Relaxed structures: Cmc21 K2S3(110) on Fddd RuAl2(111)

2 cells of K2S3(110) on 4 of RuAl2(111), with [1-12] along [1-10]; the film is strained by +4.0% and −4.6% in the plane and +0.7% along its normal. The learned potential PET-MAD placed the film on the substrate, for up to three pairs of terminations. DFT then relaxed up to 6 Å on each side of the interface, with the rest of the substrate held and the rest of the film rigid, and the same atoms of each slab alone.

The interface (96 Al, 32 K, 48 Ru and 48 S atoms), relaxed in r2SCAN+rVV10:
224
Lattice="-9.2459 0 0 2.2344 -9.6608 0 0 0 60.48" pbc="T T F"
Al -4.328 -6.72 7.39
Al 0.295 -6.72 7.39
Al -7.757 -1.889 7.39
Al -3.134 -1.889 7.39
Al -3.017 -9.461 8.011
Al 1.606 -9.461 8.011
Al -6.446 -4.631 8.011
Al -1.823 -4.631 8.011
Ru -6.674 -7.117 8.439
Ru -2.051 -7.117 8.439
Ru -5.48 -2.287 8.439
Ru -0.857 -2.287 8.439
Ru -4.334 -5.194 9.409
Ru 0.289 -5.194 9.409
Ru -7.762 -0.363 9.409
Ru -3.14 -0.363 9.409
Al -4.351 -7.799 9.66
Al 0.272 -7.799 9.66
Al -7.78 -2.968 9.66
Al -3.157 -2.968 9.66
Al -6.68 -5.71 10.514
Al -2.058 -5.71 10.514
Al -5.486 -0.879 10.514
Al -0.863 -0.879 10.514
Al -6.643 -8.283 10.884
Al -2.02 -8.283 10.884
Al -5.448 -3.453 10.884
Al -0.825 -3.453 10.884
Al -4.34 -6.303 11.785
Al 0.283 -6.303 11.785
Al -7.768 -1.472 11.785
Al -3.146 -1.472 11.785
Ru -4.389 -8.854 12.121
Ru 0.234 -8.854 12.121
Ru -7.818 -4.024 12.121
Ru -3.195 -4.024 12.121
Ru -6.703 -6.862 13.015
Ru -2.08 -6.862 13.015
Ru -5.509 -2.032 13.015
Ru -0.886 -2.032 13.015
Al -6.758 -9.411 13.306
Al -2.135 -9.411 13.306
Al -5.564 -4.581 13.306
Al -0.94 -4.581 13.306
Al -4.446 -7.42 14.225
Al 0.177 -7.42 14.225
Al -7.875 -2.59 14.225
Al -3.252 -2.59 14.225
Al -7.843 -5.16 14.562
Al -3.22 -5.16 14.562
Al -6.649 -0.33 14.562
Al -2.026 -0.33 14.562
Al -6.726 -7.999 15.48
Al -2.103 -7.999 15.48
Al -5.532 -3.169 15.48
Al -0.909 -3.169 15.48
Ru -5.586 -5.718 15.771
Ru -0.963 -5.718 15.771
Ru -9.015 -0.888 15.771
Ru -4.392 -0.888 15.771
Ru -4.469 -8.557 16.69
Ru 0.154 -8.557 16.69
Ru -7.897 -3.727 16.69
Ru -3.275 -3.727 16.69
Al -3.329 -6.276 16.981
Al 1.294 -6.276 16.981
Al -6.758 -1.446 16.981
Al -2.135 -1.446 16.981
Al -6.835 -9.115 17.899
Al -2.212 -9.115 17.899
Al -5.64 -4.285 17.899
Al -1.018 -4.285 17.899
Al -5.609 -6.856 18.236
Al -0.986 -6.856 18.236
Al -4.414 -2.025 18.236
Al 0.209 -2.025 18.236
Al -7.92 -4.864 19.155
Al -3.297 -4.864 19.155
Al -6.726 -0.034 19.155
Al -2.103 -0.034 19.155
Ru -3.352 -7.414 19.446
Ru 1.271 -7.414 19.446
Ru -6.78 -2.583 19.446
Ru -2.157 -2.583 19.446
Ru -5.663 -5.422 20.365
Ru -1.04 -5.422 20.365
Ru -9.092 -0.592 20.365
Ru -4.469 -0.592 20.365
Al -5.718 -7.972 20.656
Al -1.095 -7.972 20.656
Al -4.523 -3.141 20.656
Al 0.1 -3.141 20.656
Al -3.406 -5.98 21.574
Al 1.217 -5.98 21.574
Al -6.835 -1.15 21.574
Al -2.212 -1.15 21.574
Al -3.374 -8.551 21.911
Al 1.249 -8.551 21.911
Al -6.803 -3.721 21.911
Al -2.18 -3.721 21.911
Al -5.686 -6.56 22.83
Al -1.063 -6.56 22.83
Al -4.492 -1.729 22.83
Al 0.132 -1.729 22.83
Ru -5.74 -9.109 23.121
Ru -1.117 -9.109 23.121
Ru -4.546 -4.279 23.121
Ru 0.077 -4.279 23.121
Ru -3.432 -7.12 24.011
Ru 1.208 -7.107 24.037
Ru -6.856 -2.278 24.022
Ru -2.233 -2.279 24.029
Al -6.909 -4.832 24.331
Al -2.276 -4.832 24.338
Al 1.147 -9.652 24.357
Al -3.476 -9.647 24.352
Al -1.189 -7.689 25.247
Al -4.593 -2.84 25.232
Al -0.005 -2.836 25.244
Al -5.765 -7.675 25.275
Al -4.551 -5.408 25.55
Al 0.066 -5.437 25.599
Al -7.994 -0.576 25.589
Al -3.375 -0.591 25.595
Al -6.92 -3.331 26.42
Al 1.163 -8.103 26.498
Al -2.251 -3.369 26.517
Al -3.438 -8.262 26.598
Ru -2.296 -5.955 26.683
Ru -6.896 -5.872 26.791
Ru -5.702 -1.144 26.754
Ru -1.139 -1.077 26.794
Ru 0.046 -3.956 27.593
Ru -5.757 -8.811 27.661
Ru -1.092 -8.81 27.723
Ru -4.572 -3.985 27.67
Al -4.759 -6.486 27.923
Al -8.202 -1.669 28.032
Al -3.569 -1.689 28.02
Al -0.207 -6.449 28.134
Al 1.091 -9.225 28.775
Al -2.406 -4.673 28.755
Al -6.962 -4.185 28.783
Al -6.025 -0.099 28.961
S -2.179 -8.627 29.946
S -0.546 -4.966 30.021
S -6.575 -8.888 30.222
S -6.578 -2.265 30.289
K -0.799 -2.05 30.959
K -4.453 -6.874 31.183
K 0.153 -7.51 32.023
S -7.34 -2.254 32.235
K -4.271 -3.592 32.474
S -3.027 -0.735 32.55
S -6.689 -5.462 32.754
K -3.696 -9.39 33.428
S -2.597 -6.434 33.469
K -0.365 -4.506 33.559
S -6.043 -6.885 34.132
S -2.383 -1.803 34.227
S 1.513 -7.229 35.278
S -4.12 -2.197 35.309
K -1.175 -8.605 35.484
K -6.745 -4.062 35.576
K -3.333 -5.406 36.317
K -9.073 -0.575 36.317
S -4.1 -8.573 36.554
S -0.594 -3.742 36.554
S -0.445 -5.539 37.618
S -6.185 -0.709 37.618
K -6.584 -7.139 38.24
K -3.079 -2.309 38.24
S 0.206 -8.967 38.461
S -5.534 -4.137 38.461
S -1.734 -5.328 39.24
S -7.474 -0.498 39.24
K -2.783 -8.262 39.484
K 0.723 -3.432 39.484
S -4.921 -5.337 40.06
S -1.415 -0.506 40.06
S -6.641 -5.692 41.169
S -3.135 -0.862 41.169
K -0.06 -7.32 41.367
K -5.8 -2.49 41.367
K -5.799 -8.804 42.212
K -2.293 -3.974 42.212
S -3.061 -7.141 42.449
S 0.445 -2.31 42.449
S -2.911 -8.938 43.513
S 0.595 -4.108 43.513
K -5.545 -5.708 44.135
K -2.039 -0.877 44.135
S 1.246 -7.535 44.356
S -4.495 -2.705 44.356
S -4.201 -8.727 45.135
S -0.695 -3.896 45.135
K -1.744 -6.831 45.379
K -7.484 -2 45.379
S 1.859 -8.735 45.955
S -3.881 -3.905 45.955
S 0.138 -9.091 47.064
S -5.602 -4.26 47.064
K 0.979 -5.888 47.262
K -4.761 -1.058 47.262
K -4.828 -7.411 48.071
K -1.322 -2.58 48.071
S -2.067 -5.774 48.328
S -7.807 -0.944 48.328
S -1.97 -7.571 49.408
S -7.71 -2.741 49.408
K 1.177 -9.167 50.073
K -4.563 -4.336 50.073
S -7.055 -6.164 50.189
S -3.549 -1.333 50.189
S -3.237 -7.3 51.047
S 0.269 -2.47 51.047
K -0.832 -5.354 51.214
K -6.572 -0.523 51.214
S -6.581 -7.22 51.934
S -3.076 -2.39 51.934
K -1.319 -9.173 52.971
K -7.059 -4.343 52.971
S 0.99 -7.176 53.157
S -4.75 -2.345 53.157

The strained slab of Cmc21 K2S3(110) alone (32 K and 48 S atoms), relaxed in r2SCAN+rVV10:
80
Lattice="-9.2459 0 0 2.2344 -9.6608 0 0 0 35.84" pbc="T T F"
S -1.904 -5.12 6.648
S -7.64 -0.294 6.644
K -4.349 -7.048 6.69
K -0.844 -2.216 6.686
S -1.516 -6.833 7.758
S -7.257 -2.004 7.759
K 1.572 -8.504 8.491
K -4.18 -3.664 8.484
S -6.534 -5.596 8.603
S -3.027 -0.763 8.603
S -2.701 -6.7 9.477
S -8.443 -1.866 9.477
K -3.764 -9.63 9.61
K -0.261 -4.796 9.606
S -5.925 -6.726 10.26
S -2.42 -1.898 10.258
S 1.566 -7.051 11.352
S -4.175 -2.221 11.351
K -1.096 -8.723 11.578
K -6.839 -3.893 11.583
K -3.361 -5.404 12.392
K -9.101 -0.574 12.392
S -4.128 -8.571 12.629
S -0.622 -3.741 12.629
S -0.473 -5.538 13.693
S -6.213 -0.707 13.693
K -6.612 -7.138 14.315
K -3.107 -2.308 14.315
S 0.179 -8.966 14.536
S -5.562 -4.135 14.536
S -1.762 -5.327 15.315
S -7.502 -0.496 15.315
K -2.81 -8.261 15.559
K 0.695 -3.43 15.559
S -4.949 -5.335 16.135
S -1.443 -0.505 16.135
S -6.669 -5.691 17.244
S -3.163 -0.86 17.244
K -0.088 -7.318 17.442
K -5.828 -2.488 17.442
K -5.827 -8.803 18.288
K -2.321 -3.972 18.288
S -3.089 -7.139 18.524
S 0.417 -2.309 18.524
S -2.939 -8.936 19.588
S 0.567 -4.106 19.588
K -5.573 -5.706 20.21
K -2.067 -0.876 20.21
S 1.218 -7.534 20.431
S -4.522 -2.704 20.431
S -4.229 -8.725 21.21
S -0.723 -3.895 21.21
K -1.771 -6.829 21.454
K -7.511 -1.999 21.454
S 1.831 -8.734 22.03
S -3.909 -3.903 22.03
S 0.11 -9.089 23.139
S -5.63 -4.259 23.139
K 0.951 -5.887 23.337
K -4.789 -1.056 23.337
K -4.856 -7.409 24.146
K -1.35 -2.579 24.146
S -2.095 -5.773 24.403
S -7.835 -0.942 24.403
S -1.998 -7.569 25.483
S -7.738 -2.739 25.483
K 1.149 -9.165 26.148
K -4.591 -4.335 26.148
S -7.083 -6.162 26.264
S -3.577 -1.332 26.264
S -3.265 -7.299 27.122
S 0.241 -2.468 27.122
K -0.86 -5.352 27.289
K -6.6 -0.521 27.289
S -6.609 -7.218 28.009
S -3.104 -2.388 28.009
K -1.347 -9.171 29.046
K -7.087 -4.341 29.046
S 0.962 -7.174 29.232
S -4.778 -2.344 29.232
